Relaxed point defects in In2CdGeN4 (Pmn21)

Each is one defect in a periodic cell, named by the atoms that it adds and removes. Nearby atoms may have rearranged, and its site needn't be the most stable one. Unless it was free, the lattice is the bulk crystal's, which may come from another functional.

In in place of one Ge atom (Cd8Ge7In17N32, charge -1), relaxed in r2SCAN:
64
Lattice="6.9923 5.8775 -5.5825 6.9923 -5.8775 -5.5825 -6.9923 5.8775 -5.5825" pbc="T T T"
N 6.992 4.891 -14.573
In 5.25 3.903 -13.958
In 8.734 3.903 -13.958
N 6.993 1.156 -12.086
N 5.019 3.942 -11.805
N 8.966 3.942 -11.806
N 1.964 4.004 -11.818
N 1.98 9.821 -11.821
N 3.501 0.739 -11.708
N 10.483 0.738 -11.708
N 3.506 6.639 -11.699
In 1.787 1.944 -11.187
In 5.223 1.897 -11.159
In 8.762 1.898 -11.159
Ge 3.506 4.847 -11.16
Cd 0 4.939 -11.158
In 1.766 7.783 -11.166
Cd 6.992 4.901 -11.15
N 3.491 -1.161 -9.292
N 10.494 -1.161 -9.292
N 3.53 4.779 -9.298
N -1.718 2.012 -9.08
N 1.718 2.011 -9.08
N 5.47 1.918 -9.018
N 8.515 1.919 -9.018
N -1.546 7.731 -9.024
N 1.546 7.732 -9.023
N 6.992 -0.731 -8.924
N 0 5.106 -8.888
N 6.992 5.13 -8.861
In 5.263 -1.881 -8.37
In 8.721 -1.881 -8.371
Cd 3.512 0.936 -8.385
Cd 10.472 0.936 -8.385
In 0 1.02 -8.374
Ge 6.992 1.057 -8.371
In -1.773 3.99 -8.376
In 1.773 3.989 -8.376
In 5.253 3.961 -8.378
In 8.731 3.962 -8.378
Cd 3.51 6.825 -8.38
Ge 0 6.902 -8.371
N 6.992 -4.722 -6.474
N 6.992 1.148 -6.503
N 0 1.116 -6.276
N 5.028 -1.873 -6.235
N 5.012 3.944 -6.238
N -1.96 3.971 -6.214
N 1.96 3.971 -6.215
N 3.486 0.762 -6.117
In 5.205 -3.934 -5.605
Ge 3.487 -1.03 -5.577
In 5.227 1.905 -5.583
Ge -3.499 4.828 -5.576
Ge 3.499 4.828 -5.575
Cd 0 4.935 -5.617
Cd 6.992 4.92 -5.63
In -1.768 1.928 -5.532
In 1.768 1.929 -5.532
N 3.462 -1.099 -3.716
N -1.539 1.942 -3.374
N 1.539 1.942 -3.374
Cd 3.483 0.948 -2.798
Ge 0 1.058 -2.764
